Relaxed surfaces of Te5Cd8Sb2 (C2/c)

Miller indices refer to the conventional cell with roughly a = 6.6 Å, b = 6.6 Å, c = 45.2 Å, beta = 90.2°. A slab's termination, or an adsorbate's site, needn't be the most stable one. Unless it was free, the lattice is the bulk crystal's, which may come from another functional.

A (001) slab (32 Cd, 8 Sb and 20 Te atoms), relaxed in r2SCAN+rVV10 with the first 48 atoms held:
60
Lattice="6.6203 0 0 0 6.6196 0 0 0 59.6373" pbc="T T F"
Te 0.069 1.627 11.97
Te 3.379 4.937 11.97
Cd 5.039 3.287 13.562
Cd 1.729 6.596 13.562
Te 3.383 1.632 15.155
Te 0.073 4.942 15.155
Cd 1.727 3.287 16.747
Cd 5.037 6.596 16.747
Te 0.076 1.627 18.34
Te 3.387 4.937 18.34
Cd 5.045 3.28 19.933
Cd 1.734 6.59 19.933
Te 3.359 1.656 21.526
Te 0.048 4.966 21.526
Cd 4.996 0.016 23.12
Cd 1.686 3.325 23.12
Sb 0.216 1.486 24.726
Sb 3.526 4.796 24.726
Cd 5.154 3.171 26.271
Cd 1.844 6.481 26.271
Cd 4.874 0.139 26.667
Cd 1.563 3.449 26.667
Sb 3.191 1.824 28.212
Sb 6.501 5.134 28.212
Cd 5.031 3.294 29.819
Cd 1.721 6.604 29.819
Te 0.048 1.654 31.413
Te 3.359 4.964 31.413
Cd 4.983 0.03 33.006
Cd 1.673 3.339 33.006
Te 3.331 1.683 34.598
Te 0.02 4.992 34.598
Cd 1.68 0.023 36.191
Cd 4.99 3.333 36.191
Te 0.024 1.678 37.784
Te 3.334 4.988 37.784
Cd 4.989 0.023 39.376
Cd 1.678 3.333 39.376
Te 3.338 1.683 40.969
Te 0.028 4.992 40.969
Cd 1.686 0.03 42.561
Cd 4.996 3.339 42.561
Te 0 1.654 44.154
Te 3.31 4.964 44.154
Cd 1.638 3.294 45.748
Cd 4.948 6.604 45.748
Sb 3.478 1.824 47.355
Sb 0.168 5.134 47.355
Te 3.592 1.837 8.704
Te 6.481 4.726 8.706
Cd 1.719 6.597 8.682
Cd 1.726 3.281 10.35
Cd 5.035 6.59 10.35
Cd 5.899 2.697 48.451
Cd 2.362 6.241 48.626
Cd 5.312 6.156 49.648
Cd 2.222 3.074 49.652
Sb 0.285 1.459 50.947
Cd 5.034 3.368 51.345
Sb 3.088 5.258 51.254

A (11-2) slab (48 Cd, 12 Sb and 30 Te atoms), relaxed in r2SCAN+rVV10 with the first 40 atoms held:
90
Lattice="4.681 0 0 -0.0674 46.2016 0 0 0 29.1141" pbc="T T F"
Sb 3.75 0.411 11.468
Te 1.132 10.552 11.775
Cd 3.469 8.992 12.095
Te 3.479 20.377 12.112
Cd 3.478 32.084 12.054
Te 1.137 30.533 12.417
Cd 1.147 41.918 12.434
Cd 1.139 18.825 12.475
Te 3.484 40.357 12.753
Sb 0.933 4.297 13.061
Cd 3.478 25.845 13.178
Cd 3.315 2.783 13.37
Te 3.479 14.143 13.427
Cd 1.139 12.583 13.748
Cd 1.138 35.678 13.716
Sb 1.137 24.031 13.995
Te 3.479 34.116 14.03
Cd 3.477 22.405 14.062
Cd 3.421 45.51 14.083
Te 1.103 43.949 14.406
Te 3.513 7.902 14.708
Cd 1.195 6.341 15.031
Te 1.138 17.735 15.084
Sb 3.48 27.82 15.119
Cd 1.14 29.447 15.052
Cd 3.479 16.174 15.398
Cd 3.478 39.268 15.366
Cd 1.369 2.866 15.744
Te 1.138 37.708 15.688
Cd 1.139 26.007 15.936
Sb 3.751 1.353 16.053
Te 1.133 11.494 16.361
Cd 3.478 33.026 16.639
Cd 3.47 9.934 16.68
Te 3.48 21.319 16.697
Te 1.138 31.474 17.003
Cd 1.147 42.859 17.019
Cd 1.139 19.767 17.06
Te 3.484 41.299 17.339
Sb 0.934 5.238 17.646
Te 1.157 9.742 7.108
Te 3.479 19.297 7.306
Cd 3.495 8.699 8.127
Sb 1.336 3.406 8.215
Cd 1.139 18.238 8.397
Te 3.487 13.289 8.622
Sb 1.138 22.916 8.729
Cd 3.686 2.232 9.012
Cd 3.478 24.488 8.994
Cd 1.147 11.768 9.104
Te 3.478 32.726 9.284
Cd 3.48 21.161 9.37
Te 1.108 42.7 9.731
Cd 1.137 34.081 9.764
Te 3.556 6.888 10.246
Cd 3.433 44.147 10.23
Cd 1.232 5.263 10.341
Sb 3.482 26.8 10.513
Cd 3.483 15.024 10.695
Te 1.142 16.699 10.678
Cd 1.388 1.949 10.887
Cd 1.141 28.14 11.005
Te 1.135 36.612 10.952
Cd 1.136 24.125 11.233
Cd 3.474 38.038 11.398
Cd 1.142 13.813 17.716
Cd 3.481 27.726 17.882
Cd 3.476 23.711 18.109
Cd 3.296 3.701 18.227
Te 3.482 15.239 18.162
Te 3.475 35.153 18.437
Cd 1.134 36.828 18.42
Sb 1.135 25.051 18.601
Cd 3.452 0.386 18.773
Cd 1.183 7.704 18.884
Te 1.06 44.963 18.869
Cd 3.479 17.77 19.35
Te 3.508 9.152 19.384
Cd 1.137 30.691 19.744
Te 1.139 19.125 19.83
Cd 3.47 40.084 20.01
Cd 0.998 3.418 20.102
Cd 1.139 27.363 20.121
Sb 3.479 28.936 20.385
Te 1.13 38.562 20.493
Cd 3.478 33.613 20.717
Sb 3.348 2.244 20.899
Cd 1.122 43.152 20.987
Te 1.137 32.554 21.808
Te 3.46 42.109 22.006
